Relaxed crystal structures

ZnBeVN3 (Cc), relaxed in r2SCAN+rVV10:
{"group": "Cc", "cell": {"a": 9.069, "b": 5.311, "c": 4.935, "beta": 89.21}, "sites": [["V", "4a", 0, 0.1699, 0.49], ["Be", "4a", 0.1621, 0.3449, 0.0009], ["Zn", "4a", 0.8229, 0.3302, -0.0027], ["N", "4a", 0.1461, 0.3556, 0.3587], ["N", "4a", 0.8274, 0.3003, 0.4074], ["N", "4a", 0.0138, 0.1595, 0.8641]]}

ZnBe2CrN4 (Pmn21), relaxed in r2SCAN+rVV10:
{"group": "Pmn2_1", "cell": {"a": 5.961, "b": 5.078, "c": 4.817}, "sites": [["Be", "4b", 0.2476, 0.3372, 0], ["Zn", "2a", 0.5, 0.8371, 0.0023], ["Cr", "2a", 0, 0.8194, 0.0011], ["N", "4b", 0.2281, 0.6557, 0.8646], ["N", "2a", 0, 0.1565, 0.917], ["N", "2a", 0.5, 0.212, 0.8579]]}

Zn2Be4V3N9 (P1), relaxed in r2SCAN+rVV10:
{"group": "P1", "cell": {"a": 5.229, "b": 5.165, "c": 7.557, "alpha": 96.68, "beta": 76.05, "gamma": 120.5}, "sites": [["V", "1a", 0, 0, 0], ["Zn", "1a", 0.3285, 0.649, 0.0051], ["Be", "1a", 0.681, 0.3347, 0.0082], ["V", "1a", 0.2392, 0.005, 0.3255], ["Be", "1a", 0.5494, 0.6549, 0.3389], ["Be", "1a", 0.8924, 0.331, 0.3363], ["V", "1a", 0.4538, -0.0032, 0.6639], ["Zn", "1a", 0.7736, 0.65, 0.6623], ["Be", "1a", 0.106, 0.33, 0.6646], ["N", "1a", 0.915, -0.0029, 0.2532], ["N", "1a", 0.2491, 0.666, 0.2763], ["N", "1a", 0.5968, 0.3324, 0.2531], ["N", "1a", 0.1703, 0.028, 0.576], ["N", "1a", 0.4442, 0.6567, 0.5818], ["N", "1a", 0.8131, 0.2943, 0.5731], ["N", "1a", 0.3769, 0.0286, 0.9166], ["N", "1a", 0.723, 0.6572, 0.9329], ["N", "1a", -0.0023, 0.2992, 0.9077]]}

ZnBe3ReN5 (Cc), relaxed in r2SCAN+rVV10:
{"group": "Cc", "cell": {"a": 10.003, "b": 5.172, "c": 7.672, "beta": 111.38}, "sites": [["Re", "4a", 0, 0.1608, 0], ["Zn", "4a", 0.8693, 0.6647, 0.804], ["Be", "4a", 0.7785, 0.1749, 0.5932], ["Be", "4a", 0.688, 0.6602, 0.4044], ["Be", "4a", 0.5934, 0.1724, 0.2203], ["N", "4a", 0.8398, 0.152, 0.0577], ["N", "4a", 0.7133, 0.6604, 0.8948], ["N", "4a", 0.6367, 0.1555, 0.6892], ["N", "4a", 0.5494, 0.6769, 0.4977], ["N", "4a", 0.4327, 0.1912, 0.2675]]}

ZnBe3ReN5 (P21), relaxed in r2SCAN+rVV10:
{"group": "P2_1", "cell": {"a": 5.216, "b": 4.828, "c": 8.021, "beta": 106.51}, "sites": [["Re", "2a", 0.5892, 0, 0.7975], ["Be", "2a", 0.1673, 0.0017, 0.0041], ["Zn", "2a", 0.8003, -0.0108, 0.2133], ["Be", "2a", 0.3426, 0.0011, 0.4118], ["Be", "2a", 0.923, 0.0418, 0.5497], ["N", "2a", 0.6022, 0.3729, 0.7985], ["N", "2a", 0.1458, 0.3602, 0.0183], ["N", "2a", 0.7198, 0.398, 0.1685], ["N", "2a", 0.3723, 0.3734, 0.4094], ["N", "2a", 0.9424, 0.3747, 0.5779]]}

ZnBe3ReN5 (Cc), relaxed in r2SCAN+rVV10:
{"group": "Cc", "cell": {"a": 10.186, "b": 5.181, "c": 7.681, "beta": 111.45}, "sites": [["Re", "4a", 0.01, 0.1708, 0.995], ["Be", "4a", 0.8942, 0.676, 0.8049], ["Be", "4a", 0.8062, 0.1712, 0.581], ["Zn", "4a", 0.7126, 0.6517, 0.3976], ["Be", "4a", 0.6179, 0.1683, 0.2052], ["N", "4a", 0.8729, 0.1625, 0.0917], ["N", "4a", 0.7563, 0.7056, 0.869], ["N", "4a", 0.6558, 0.1474, 0.6562], ["N", "4a", 0.5464, 0.6713, 0.4807], ["N", "4a", 0.4473, 0.1631, 0.2693]]}

ZnBe3ReN5 (P21), relaxed in r2SCAN+rVV10:
{"group": "P2_1", "cell": {"a": 5.209, "b": 4.857, "c": 7.919, "beta": 108.41}, "sites": [["Re", "2a", 0.5565, 0, 0.7881], ["Zn", "2a", 0.1745, -0.0028, 0.0025], ["Be", "2a", 0.8008, -0.0034, 0.2307], ["Be", "2a", 0.3397, -0.0082, 0.4048], ["Be", "2a", 0.9626, 0.0342, 0.5674], ["N", "2a", 0.5356, 0.3724, 0.7722], ["N", "2a", 0.1955, 0.408, -0.0045], ["N", "2a", 0.7674, 0.3638, 0.2196], ["N", "2a", 0.3615, 0.3689, 0.401], ["N", "2a", 0.9589, 0.378, 0.5987]]}

ZnBe3ReN5 (Cc), relaxed in r2SCAN:
{"group": "Cc", "cell": {"a": 10.034, "b": 5.184, "c": 7.692, "beta": 111.44}, "sites": [["Re", "4a", 0, 0.1611, 0], ["Zn", "4a", 0.8703, 0.6645, 0.804], ["Be", "4a", 0.779, 0.1756, 0.5926], ["Be", "4a", 0.6886, 0.6591, 0.4041], ["Be", "4a", 0.5943, 0.173, 0.2204], ["N", "4a", 0.8404, 0.1523, 0.0574], ["N", "4a", 0.7145, 0.6605, 0.8943], ["N", "4a", 0.637, 0.1559, 0.6883], ["N", "4a", 0.5502, 0.6754, 0.4976], ["N", "4a", 0.4337, 0.1917, 0.2679]]}
